Relaxed structures: Pm-3m ErMg(110) on Fm-3m Rh2P(110)

1 cell of ErMg(110) on 1 of Rh2P(110), with [001] along [1-10]; the film is strained by +3.7% and +3.7% in the plane and −1.7% along its normal. The learned potential PET-MAD placed the film on the substrate, for up to three pairs of terminations. DFT then relaxed up to 6 Å on each side of the interface, with the rest of the substrate held and the rest of the film rigid, and the same atoms of each slab alone.

The interface (5 Er, 5 Mg, 6 P and 12 Rh atoms), relaxed in r2SCAN+rVV10:
28
Lattice="3.8877 0 0 0 5.498 0 0 0 35.84" pbc="T T F"
Rh 0 1.377 6.698
P 1.946 2.751 6.724
Rh 0 4.121 6.698
P 0 0.001 8.566
Rh 1.944 1.369 8.61
Rh 1.943 4.13 8.61
Rh 0 1.372 10.521
P 1.944 2.75 10.528
Rh 0.001 4.125 10.521
P 3.887 0 12.473
Rh 1.943 1.376 12.468
Rh 1.943 4.123 12.469
Rh 3.886 1.381 14.424
P 1.943 2.749 14.393
Rh 3.887 4.116 14.424
Rh 1.942 1.335 16.343
Rh 1.942 4.162 16.343
P 3.886 5.497 16.372
Er 3.884 2.748 17.9
Mg 1.939 5.497 18.735
Mg 1.938 2.748 20.927
Er 3.882 5.497 21.307
Mg 1.938 0 23.795
Er 3.882 2.749 23.795
Mg 1.94 2.751 26.406
Er 3.878 5.497 26.483
Er 3.879 2.74 28.956
Mg 1.936 5.492 29.12

The slab of Fm-3m Rh2P(110) alone (6 P and 12 Rh atoms), relaxed in r2SCAN+rVV10:
18
Lattice="3.8877 0 0 0 5.498 0 0 0 23.04" pbc="T T F"
Rh 0 1.377 6.728
Rh 0 4.121 6.728
P 1.946 2.751 6.754
P 0 0.001 8.596
Rh 1.944 1.369 8.64
Rh 1.943 4.13 8.64
Rh 0 1.372 10.551
P 1.944 2.75 10.558
Rh 0.001 4.125 10.551
P 0 0 12.493
Rh 1.944 1.38 12.494
Rh 1.944 4.119 12.494
Rh 0 1.377 14.422
Rh 0 4.121 14.422
P 1.944 2.749 14.455
P 0 0 16.321
Rh 1.944 1.381 16.34
Rh 1.944 4.119 16.34

The strained slab of Pm-3m ErMg(110) alone (5 Er and 5 Mg atoms), relaxed in r2SCAN+rVV10:
10
Lattice="3.8877 0 0 0 5.498 0 0 0 24" pbc="T T F"
Mg 1.931 0.004 6.703
Er 3.875 2.752 6.969
Er 3.875 0.003 9.312
Mg 1.931 2.752 9.471
Mg 1.931 0.008 12.003
Er 3.875 2.757 12.003
Mg 1.933 2.759 14.614
Er 3.871 0.007 14.69
Er 3.872 2.748 17.164
Mg 1.929 0.001 17.328
